Relaxed structures from a DFT study of one Ir atom on free-standing monolayer 1T-SnS2 with one S vacancy in the upper face

They can include metastable forms and reference structures, such as a clean host or a free molecule. Learned potentials proposed many of the starting structures, and made any amorphous part.

A slab (IrS31Sn16, net moment 3 μB), relaxed in r2SCAN+rVV10:
48
Lattice="14.6204 0 0 -7.3102 12.6617 0 0 0 17" pbc="T T F"
S -5.602 11.67 6.237
S -0.2 2.441 7.052
S 3.896 2.172 7.244
S 7.32 8.176 7.273
S 9.187 5.046 7.446
Sn 1.728 1.07 7.537
S 1.812 5.346 7.549
S 5.387 11.635 7.473
S 7.374 1.994 7.602
S 5.481 5.221 7.569
S -1.9 5.358 7.59
S 3.59 8.412 7.614
S -0.058 8.479 7.711
Sn 7.49 10.53 7.747
S -1.909 11.515 7.743
S 1.888 11.535 7.73
S 11.2 1.956 7.771
S -3.817 8.608 7.779
Sn 9.138 7.089 8.769
Sn -0.022 4.23 8.913
Sn 5.515 1.045 9.029
Sn 3.581 4.143 8.975
Sn 7.303 4.119 8.99
Sn 11.037 4.106 9.081
Sn 5.39 7.336 9.073
Sn 1.814 7.374 9.125
Sn 9.288 0.985 9.172
Sn -1.845 7.376 9.189
Sn 0.06 10.533 9.218
Sn 3.762 10.471 9.186
Sn 13.194 0.98 9.316
Sn -3.565 10.614 9.411
S -6.131 10.977 9.944
Ir 1.347 0.62 9.982
S 1.661 2.917 10.315
S 7.4 6.353 10.386
S 5.455 3.144 10.456
S 9.143 3.174 10.532
S 3.608 6.187 10.53
S 0.014 6.268 10.543
S 10.831 6.321 10.493
S 5.531 9.353 10.463
S 7.284 0.004 10.6
S 3.577 0.235 10.557
S -1.748 3.264 10.555
S 1.858 9.451 10.636
S 3.858 12.579 10.629
S -1.829 9.465 10.763

A slab (IrS31Sn16, net moment 3 μB), relaxed in r2SCAN+rVV10:
48
Lattice="14.6204 0 0 -7.3102 12.6617 0 0 0 17" pbc="T T F"
S -5.568 11.618 6.35
S -0.172 2.419 7.015
S 3.884 2.169 7.24
S 7.322 8.218 7.287
S 9.179 5.019 7.404
S -1.894 5.34 7.534
S 1.84 5.334 7.497
S 5.383 11.639 7.467
Sn 1.733 1.058 7.565
S 7.384 1.983 7.603
S 5.482 5.243 7.551
S 3.62 8.412 7.574
S -3.726 8.465 7.624
S -0.035 8.474 7.63
S -1.826 11.54 7.696
S 1.894 11.557 7.708
S 11.175 1.952 7.756
Sn 7.468 10.556 7.874
Sn 9.169 7.088 8.688
Sn -0.013 4.229 8.858
Sn 5.511 1.025 9.038
Sn 3.588 4.14 8.951
Sn 7.31 4.12 8.973
Sn 11.035 4.113 9.044
Sn 5.398 7.331 9.048
Sn -1.839 7.386 9.081
Sn 1.819 7.372 9.061
Sn 9.275 0.984 9.161
Sn 0.047 10.528 9.165
Sn 3.751 10.471 9.156
Sn 13.167 0.996 9.321
Sn -3.616 10.615 9.308
Ir 1.317 0.665 10.006
S -6.274 11.039 10.084
S 1.664 2.957 10.293
S 7.417 6.367 10.338
S 5.461 3.153 10.435
S 10.863 6.334 10.425
S 9.16 3.16 10.51
S -1.757 3.294 10.525
S 3.618 6.18 10.488
S -0.003 6.278 10.462
S 5.488 9.325 10.459
S 3.562 0.252 10.554
S -1.802 9.429 10.65
S 1.844 9.445 10.583
S 3.832 12.588 10.616
S 0.011 12.656 10.587

A slab (IrS31Sn16, net moment 3 μB), relaxed in r2SCAN+rVV10:
48
Lattice="14.6204 0 0 -7.3102 12.6617 0 0 0 17" pbc="T T F"
S 3.84 2.263 6.83
S 7.271 8.203 6.826
S 0.057 2.583 6.891
S 5.1 11.32 6.883
S -6.62 12.262 6.866
S 7.439 2.085 6.99
S 9.224 5.175 6.989
S 5.507 5.261 7.037
S -3.596 8.504 7.031
S -1.855 11.525 7.033
Ir 13.266 0.781 7.141
S 11.231 1.956 7.056
S -1.785 5.346 7.112
S 1.784 11.535 7.111
S 1.869 5.31 7.173
S -0.01 8.447 7.181
S 3.646 8.387 7.171
Sn 1.956 1.375 8.09
Sn 7.096 10.279 8.084
Sn 5.554 1.055 8.416
Sn 9.174 7.325 8.413
Sn 9.272 1.024 8.485
Sn 11.06 4.119 8.485
Sn 7.378 4.182 8.451
Sn 3.721 4.269 8.54
Sn 5.474 7.305 8.537
Sn -1.829 7.375 8.598
Sn -3.52 10.473 8.61
Sn 0.008 10.558 8.599
Sn -0.008 4.305 8.684
Sn 1.845 7.376 8.663
Sn 3.577 10.516 8.678
S 3.401 0.036 9.704
S 8.979 9.698 9.699
Sn 13.262 0.785 9.759
S 5.526 3.148 9.931
S 9.184 3.139 9.932
S 7.347 6.304 9.93
S 7.301 0.009 9.974
S 1.878 3.062 9.96
S 10.953 6.334 9.974
S 5.598 9.508 9.955
S 3.733 6.288 10.102
S -0.02 6.367 10.138
S -1.84 9.503 10.111
S 1.788 9.496 10.136
S -1.83 3.313 10.174
S 3.527 12.589 10.171

A slab (IrS31Sn16, net moment 3 μB), relaxed in r2SCAN+rVV10:
48
Lattice="14.6204 0 0 -7.3102 12.6617 0 0 0 17" pbc="T T F"
Ir 12.874 1.01 6.909
S 0.036 2.334 6.877
S 5.307 11.465 6.879
S 10.919 2.135 6.959
S 3.704 2.159 7.021
S 7.292 8.373 7.021
S -5.54 11.639 7.017
S 7.316 2.105 7.066
S -1.811 5.287 7.105
S 1.844 5.309 7.097
S 5.495 5.268 7.068
S 9.144 5.273 7.066
S 3.635 8.411 7.097
S -3.681 8.454 7.081
S -0.02 8.452 7.102
S -1.853 11.622 7.081
S 1.825 11.586 7.105
Sn 1.873 1.155 8.4
Sn 7.247 10.461 8.399
Sn 9.188 1.048 8.541
Sn 5.503 1.07 8.53
Sn 7.328 4.21 8.525
Sn 10.996 4.179 8.54
Sn 3.672 4.25 8.542
Sn 5.465 7.356 8.542
Sn 9.135 7.36 8.53
Sn -3.702 10.578 8.521
Sn 0.014 4.263 8.603
Sn -1.846 7.402 8.558
Sn 1.82 7.39 8.562
Sn 3.624 10.518 8.602
Sn -0.024 10.559 8.558
Sn 13.243 0.796 9.449
S 3.583 0.041 9.96
S 7.32 0.015 10.004
S 1.857 3.202 10.025
S 5.492 3.163 9.997
S 9.143 3.162 10.003
S 3.663 6.327 10.032
S 7.317 6.323 9.997
S 10.957 6.314 10.004
S -0.006 6.365 10.04
S -1.885 9.529 10.01
S 1.795 9.484 10.04
S 5.466 9.453 10.024
S 9.065 9.537 9.959
S -1.792 3.217 10.122
S 3.628 12.604 10.123

A slab (IrS31Sn16, net moment 3 μB), relaxed in r2SCAN+rVV10:
48
Lattice="14.6204 0 0 -7.3102 12.6617 0 0 0 17" pbc="T T F"
S 3.866 2.235 6.825
S 7.313 8.209 6.829
S 0.119 2.544 6.915
S -3.611 8.31 6.865
S 5.172 11.294 6.919
S -1.687 11.642 6.864
S -6.545 12.225 6.945
S 11.287 1.931 7.048
S 7.469 2.076 6.963
S 9.252 5.165 6.964
S 5.529 5.256 7.012
S -1.736 5.296 7.076
S 0.047 8.42 7.08
S 1.862 11.526 7.078
Ir 13.324 0.754 7.168
S 1.898 5.31 7.15
S 3.666 8.373 7.152
Sn 2.014 1.36 8.158
Sn 7.144 10.249 8.165
Sn -3.619 10.537 8.258
Sn 5.594 1.041 8.357
Sn 7.412 4.168 8.427
Sn 9.212 7.306 8.358
Sn 9.312 1.007 8.464
Sn 11.099 4.103 8.463
Sn 3.749 4.263 8.519
Sn 5.498 7.292 8.522
Sn -1.829 7.39 8.476
Sn 0.001 10.56 8.476
Sn 1.857 7.375 8.605
Sn 0.02 4.298 8.678
Sn 3.602 10.504 8.681
S 3.548 0.09 9.681
S 9.013 9.553 9.684
Sn 13.287 0.776 9.785
S 7.321 0.006 9.903
S 5.559 3.11 9.887
S 9.226 3.12 9.911
S -3.649 6.327 9.904
S 7.402 6.301 9.888
S -1.925 9.558 9.862
S 1.912 3.101 9.979
S 5.583 9.462 9.984
S 3.732 6.291 10.068
S 0.001 6.409 10.066
S 1.764 9.464 10.067
S -1.8 3.312 10.174
S 3.547 12.575 10.175

A slab (IrS31Sn16, net moment 3 μB), relaxed in r2SCAN+rVV10:
48
Lattice="14.6204 0 0 -7.3102 12.6617 0 0 0 17" pbc="T T F"
S -5.434 11.582 6.814
S 0.142 2.175 6.905
S 5.498 11.449 6.905
S 0.008 8.436 7.021
S 7.312 2.139 7.14
S -1.873 5.249 7.089
S 1.865 5.259 7.098
S 9.113 5.26 7.141
S -3.695 8.399 7.057
S 3.689 8.416 7.098
S -1.813 11.662 7.056
S 1.828 11.66 7.088
S 5.496 5.269 7.151
S 3.604 2.082 7.251
S 11.024 2.076 7.273
S 7.311 8.501 7.253
Ir 14.54 0.046 7.871
Sn -3.73 10.594 8.385
Sn -0.004 4.177 8.493
Sn -1.827 7.401 8.494
Sn 1.817 7.392 8.513
Sn -0.013 10.543 8.493
Sn 3.69 10.576 8.492
Sn 5.51 1.054 8.603
Sn 9.091 1.06 8.613
Sn 3.666 4.245 8.625
Sn 7.302 4.225 8.643
Sn 10.938 4.258 8.613
Sn 5.467 7.364 8.625
Sn 9.152 7.363 8.605
Sn 1.995 1.128 8.921
Sn 7.329 10.371 8.925
Sn 12.596 1.168 9.018
S -1.87 9.521 9.91
S -0.013 6.323 9.952
S -3.64 6.352 10.046
S 1.828 9.512 9.951
S -0.011 12.638 10.045
S 5.481 3.161 10.096
S 9.134 3.168 10.093
S 3.631 6.345 10.059
S 7.313 6.334 10.097
S -5.36 9.462 10.135
S -3.565 12.573 10.134
S -1.827 3.308 10.186
S 1.812 3.268 10.159
S 5.385 9.457 10.16
S 3.531 12.59 10.185

A slab (IrS31Sn16, net moment 3 μB), relaxed in r2SCAN+rVV10:
48
Lattice="14.6204 0 0 -7.3102 12.6617 0 0 0 17" pbc="T T F"
S 5.052 11.523 6.517
S 7.316 8.138 6.949
S -5.41 11.684 7.048
Sn 7.08 10.519 7.205
S 1.713 11.622 7.226
S 3.613 8.357 7.289
S -1.843 11.615 7.338
S 11.108 2.049 7.444
S 7.303 2.14 7.353
S 0.078 2.179 7.449
S 5.447 5.228 7.398
S 9.18 5.267 7.397
S -3.615 8.437 7.353
S -0.009 8.4 7.376
S 1.837 5.241 7.485
S -1.809 5.252 7.46
S 3.553 2.046 7.555
Sn 3.625 10.596 8.532
Sn 5.474 7.417 8.727
Sn 9.158 1.061 8.76
Sn 7.329 4.243 8.823
Sn 9.162 7.461 8.776
Sn 0.001 10.542 8.792
Sn -3.618 10.565 8.801
Sn 12.967 0.899 8.939
Sn 5.494 1.062 8.858
Sn 0.007 4.177 8.949
Sn 11.005 4.173 8.896
Sn -1.812 7.367 8.881
Sn 1.82 7.371 8.875
Sn 3.652 4.199 8.957
Sn 1.733 0.992 9.118
Ir 7.388 11.497 9.498
S 5.686 9.879 9.878
S -5.632 9.784 10.069
S 7.345 0.001 10.244
S 7.309 6.489 10.208
S 1.902 9.535 10.189
S 3.567 12.556 10.171
S 5.547 3.196 10.344
S 9.13 3.167 10.293
S 3.726 6.416 10.325
S 10.931 6.377 10.316
S -1.813 9.501 10.286
S -3.529 12.6 10.349
S 12.817 3.064 10.389
S 0.004 6.325 10.37
S 1.838 3.169 10.483

A slab (IrS31Sn16, net moment 3 μB), relaxed in r2SCAN+rVV10:
48
Lattice="14.6204 0 0 -7.3102 12.6617 0 0 0 17" pbc="T T F"
S -5.381 11.547 6.677
S -3.679 8.189 6.925
S -1.623 11.753 6.925
S -0.055 2.123 7.018
S 10.784 2.215 7.008
S 0.052 8.41 7.03
S 5.443 11.649 7.015
S -1.839 5.233 7.101
S 1.845 5.255 7.131
S 3.681 8.435 7.129
S 1.858 11.637 7.1
S 3.654 2.143 7.187
S 5.476 5.279 7.21
S 7.283 8.423 7.185
S 7.207 2.137 7.253
S 9.063 5.351 7.253
Sn -3.453 10.434 7.804
Sn 12.588 1.174 8.279
Sn 1.771 1.214 8.467
Sn -1.806 7.373 8.51
Sn 0.022 10.539 8.509
Sn 7.145 10.522 8.459
Sn 9.063 1.069 8.616
Sn -0.014 4.259 8.58
Sn 10.916 4.278 8.617
Sn 1.823 7.389 8.554
Sn 3.615 10.543 8.578
Sn 3.657 4.24 8.668
Sn 7.276 4.24 8.734
Sn 5.467 7.375 8.667
Sn 5.417 1.028 8.78
Sn 9.129 7.455 8.779
Ir -5.265 11.48 9.259
S -1.917 9.548 9.764
S 11.064 0.05 9.965
S 12.798 3.055 9.966
S -0.014 6.35 10.03
S 1.805 9.499 10.029
S 9.168 3.147 10.11
S 1.76 3.181 10.069
S -3.571 6.309 10.085
S 3.609 6.358 10.096
S 5.436 9.547 10.065
S 0.061 12.599 10.085
S 5.444 3.197 10.184
S 7.262 6.348 10.184
S -5.216 9.396 10.321
S -3.436 12.483 10.323

A slab (IrS31Sn16, net moment 3 μB), relaxed in r2SCAN+rVV10:
48
Lattice="14.6204 0 0 -7.3102 12.6617 0 0 0 17" pbc="T T F"
S -0.197 2.316 6.708
S -5.403 11.322 6.676
S 3.799 2.156 6.938
S 9.105 5.227 7.232
S -1.887 5.304 7.184
S 1.828 5.298 7.219
S -3.642 8.39 7.169
S -1.764 11.59 7.216
Sn 1.699 0.981 7.338
S 7.328 2.067 7.306
S 5.46 5.268 7.274
S 0.027 8.452 7.265
S 3.667 8.459 7.335
S 7.286 8.481 7.279
S 5.475 11.64 7.307
S 11.076 2.019 7.426
S 1.873 11.608 7.361
Sn -3.654 10.519 8.55
Sn -0.066 4.202 8.553
Sn 3.586 4.165 8.646
Sn 9.113 7.367 8.649
Sn 5.43 1.001 8.681
Sn 7.275 4.189 8.713
Sn 10.941 4.197 8.709
Sn -1.828 7.378 8.687
Sn 7.393 10.702 8.668
Sn 9.187 1.044 8.83
Sn 1.829 7.388 8.759
Sn 5.485 7.398 8.771
Sn 0.029 10.533 8.771
Sn 3.713 10.57 8.832
Sn 13.04 1.012 8.992
Ir 1.073 0.568 9.727
S 1.599 2.826 9.944
S -3.961 12.606 9.989
S 5.341 3.084 10.124
S -0.01 6.277 10.126
S 10.926 6.353 10.133
S -5.439 9.5 10.084
S -1.872 9.497 10.129
S 9.087 3.184 10.222
S -1.836 3.319 10.188
S 3.618 6.239 10.189
S 7.303 6.298 10.175
S 1.839 9.48 10.249
S 5.574 9.532 10.22
S -0.071 12.647 10.219
S 3.712 12.657 10.324

A slab (IrS31Sn16, net moment 3 μB), relaxed in r2SCAN+rVV10:
48
Lattice="14.6204 0 0 -7.3102 12.6617 0 0 0 17" pbc="T T F"
S -5.611 11.718 6.225
S 5.112 11.625 7.094
S 3.868 2.31 7.315
S 7.353 8.23 7.258
S -0.096 2.176 7.522
Sn 7.268 10.654 7.549
S 5.513 5.307 7.636
S 3.606 8.432 7.589
Sn 1.951 0.957 7.739
S 7.375 2.1 7.703
S 9.237 5.204 7.666
S 1.82 5.344 7.673
S -3.615 8.492 7.729
S 1.719 11.633 7.66
S 11.14 2.004 7.831
S -1.762 5.244 7.779
S -0.057 8.481 7.769
S -1.973 11.541 7.819
Sn 9.166 7.344 9.031
Sn 5.513 7.493 9.008
Sn 3.645 10.578 8.966
Sn 3.661 4.309 9.131
Sn 7.353 4.252 9.104
Sn 5.553 1.143 9.163
Sn 9.218 1.056 9.185
Sn 11.082 4.114 9.223
Sn 0.124 4.175 9.234
Sn 1.838 7.408 9.172
Sn 0.007 10.583 9.244
Sn 13.07 0.741 9.35
Sn -1.777 7.338 9.25
Sn -3.626 10.429 9.338
S -5.202 12.463 9.907
Ir 7.487 11.175 9.992
S 5.642 9.763 10.345
S 1.971 3.201 10.518
S 7.332 6.421 10.487
S 8.964 9.463 10.534
S 9.164 3.19 10.631
S 5.521 3.315 10.599
S -3.656 6.334 10.62
S 3.765 6.464 10.563
S 1.892 9.523 10.586
S 3.635 12.556 10.602
S 7.369 0.015 10.673
S -1.666 3.034 10.659
S 0.039 6.334 10.684
S -1.815 9.52 10.775

A slab (IrS31Sn16, net moment 3 μB), relaxed in r2SCAN+rVV10:
48
Lattice="14.6204 0 0 -7.3102 12.6617 0 0 0 17" pbc="T T F"
S 5.192 11.649 6.698
S -5.208 11.664 6.675
S 7.333 8.276 6.937
S 7.327 2.147 7.23
S -3.621 8.377 7.214
S 3.624 8.411 7.214
S -1.789 11.604 7.166
S 1.762 11.629 7.179
S -0.043 2.083 7.307
S 3.599 2.096 7.275
S 1.807 5.239 7.332
S 5.467 5.283 7.272
S 9.174 5.265 7.304
S -0.008 8.395 7.261
Sn 7.296 10.684 7.335
S 11.093 2.042 7.427
S -1.816 5.218 7.359
Sn -3.638 10.55 8.547
Sn 3.63 10.601 8.545
Sn 5.477 1.069 8.644
Sn 5.486 7.459 8.643
Sn 1.731 0.893 8.664
Sn 9.135 1.07 8.707
Sn 7.31 4.251 8.711
Sn 9.147 7.442 8.68
Sn -0.004 10.539 8.682
Sn 0.003 4.145 8.83
Sn 3.637 4.198 8.768
Sn 10.99 4.167 8.829
Sn -1.808 7.354 8.768
Sn 1.817 7.368 8.755
Sn 12.942 0.849 8.996
Ir 7.342 11.433 9.724
S 5.649 9.847 9.943
S -5.598 9.774 9.989
S 7.259 0.007 10.129
S 7.299 6.476 10.123
S -1.861 9.518 10.126
S 1.859 9.516 10.12
S -3.648 12.607 10.081
S 1.833 3.052 10.218
S 5.498 3.17 10.172
S 9.086 3.183 10.22
S 0.01 6.313 10.246
S 3.705 6.392 10.186
S 10.933 6.383 10.217
S 3.504 12.573 10.185
S 12.816 3.103 10.325
